Relaxed structures: P63/mmc TaS2(0001) on Fm-3m LaS(100)

9 cells of TaS2(0001) on 5 of LaS(100), with [1-100] along [001]; the film is strained by +1.9% and −1.9% in the plane and −0.4% along its normal. The learned potential PET-MAD placed the film on the substrate, for up to three pairs of terminations. DFT then relaxed up to 6 Å on each side of the interface, with the rest of the substrate held and the rest of the film rigid, and the same atoms of each slab alone.

The interface (20 La, 56 S and 18 Ta atoms), relaxed in r2SCAN+rVV10:
94
Lattice="4.1477 4.1477 0 -12.443 8.2953 0 0 0 34.56" pbc="T T F"
S -0.001 0.006 6.836
S -4.149 4.153 6.836
S -0.001 4.153 6.836
S -8.297 8.301 6.836
S -4.149 8.301 6.836
La -2.076 2.08 7.083
La 2.072 2.08 7.083
La -6.224 6.227 7.083
La -2.076 6.227 7.083
La -6.224 10.375 7.083
La 0 0.004 9.881
S -2.076 2.078 9.89
S 2.072 2.078 9.89
La -4.148 4.152 9.881
La 0 4.152 9.881
S -6.224 6.226 9.89
S -2.076 6.226 9.89
La -8.295 8.3 9.881
La -4.148 8.3 9.881
S -6.223 10.374 9.89
La -2.072 2.078 12.763
La 2.067 2.068 12.766
La -6.22 6.224 12.751
La -2.081 6.216 12.765
La -6.221 10.374 12.752
S -4.155 4.141 12.961
S 4.139 4.142 12.962
S 0.002 4.151 12.953
S -8.293 8.298 12.955
S -4.148 8.299 12.956
S -2.051 2.099 15.593
S -6.206 6.223 15.577
S -2.116 6.196 15.592
S -10.398 10.329 15.593
S -6.22 10.388 15.577
La -8.238 8.303 16.24
La -4.145 8.348 16.236
La -4.207 4.1 16.277
La 0.061 4.213 16.282
La -8.347 12.382 16.279
S 2.131 4.003 18.513
S -6.569 4.435 18.518
S -0.169 6.303 18.513
S -8.902 6.768 18.534
S -5.705 7.716 18.53
S -8.035 10.049 18.517
S -1.072 3.103 18.59
S -3.385 5.427 18.585
S -11.194 9.088 18.588
Ta -0.644 1.225 20.132
Ta -2.951 3.532 20.131
Ta 0.297 4.471 20.138
Ta -5.263 5.847 20.127
Ta -2.013 6.754 20.146
Ta -10.771 7.208 20.127
Ta -7.551 8.164 20.11
Ta -4.306 9.066 20.109
Ta -9.863 10.456 20.148
S -8.904 6.775 21.642
S -5.697 7.717 21.643
S -1.085 3.095 21.662
S 2.14 4.017 21.671
S -6.615 4.473 21.657
S -3.403 5.398 21.665
S -0.161 6.317 21.669
S -11.223 9.071 21.666
S -7.999 10.005 21.657
S -2.434 1.733 24.624
S 0.792 2.655 24.624
S -4.738 4.037 24.624
S -1.512 4.959 24.624
S -7.042 6.341 24.624
S -3.816 7.263 24.624
S -9.347 8.646 24.624
S -6.121 9.567 24.624
S -8.425 11.871 24.624
Ta -0.583 1.279 26.169
Ta -2.887 3.584 26.169
Ta 0.339 4.505 26.169
Ta -5.192 5.888 26.169
Ta -1.966 6.81 26.169
Ta -10.722 7.27 26.169
Ta -7.496 8.192 26.169
Ta -4.27 9.114 26.169
Ta -9.8 10.496 26.169
S -2.436 1.73 27.729
S 0.79 2.652 27.729
S -4.74 4.035 27.729
S -1.514 4.956 27.729
S -7.044 6.339 27.729
S -3.818 7.261 27.729
S -9.349 8.643 27.729
S -6.123 9.565 27.729
S -8.427 11.869 27.729

The strained slab of P63/mmc TaS2(0001) alone (36 S and 18 Ta atoms), relaxed in r2SCAN+rVV10:
54
Lattice="4.1477 4.1477 0 -12.443 8.2953 0 0 0 22.4" pbc="T T F"
S -1.102 3.114 6.605
S 2.124 4.035 6.604
S -6.632 4.496 6.604
S -3.406 5.418 6.605
S -0.18 6.34 6.604
S -8.937 6.801 6.604
S -5.71 7.722 6.604
S -11.24 9.104 6.605
S -8.015 10.026 6.605
Ta -0.65 1.259 8.16
Ta -2.954 3.563 8.16
Ta 0.272 4.485 8.16
Ta -5.26 5.867 8.16
Ta -2.033 6.789 8.16
Ta -10.79 7.249 8.16
Ta -7.562 8.171 8.16
Ta -4.337 9.094 8.16
Ta -9.868 10.476 8.16
S -1.101 3.114 9.708
S 2.125 4.036 9.708
S -6.632 4.496 9.708
S -3.406 5.419 9.708
S -0.18 6.34 9.708
S -8.936 6.802 9.709
S -5.709 7.723 9.709
S -11.24 9.105 9.708
S -8.015 10.026 9.708
S -2.456 1.775 12.692
S 0.77 2.696 12.692
S -4.76 4.079 12.692
S -1.534 5.001 12.692
S -7.064 6.383 12.692
S -3.838 7.305 12.692
S -9.368 8.687 12.692
S -6.142 9.609 12.692
S -8.447 11.913 12.692
Ta -0.605 1.321 14.237
Ta -2.909 3.626 14.237
Ta 0.317 4.547 14.237
Ta -5.213 5.93 14.237
Ta -1.987 6.851 14.237
Ta -10.743 7.312 14.237
Ta -7.518 8.234 14.237
Ta -4.292 9.156 14.237
Ta -9.822 10.538 14.237
S -2.458 1.772 15.797
S 0.769 2.694 15.797
S -4.762 4.077 15.797
S -1.536 4.998 15.797
S -7.066 6.381 15.797
S -3.84 7.302 15.797
S -9.37 8.685 15.797
S -6.144 9.607 15.797
S -8.449 11.911 15.797
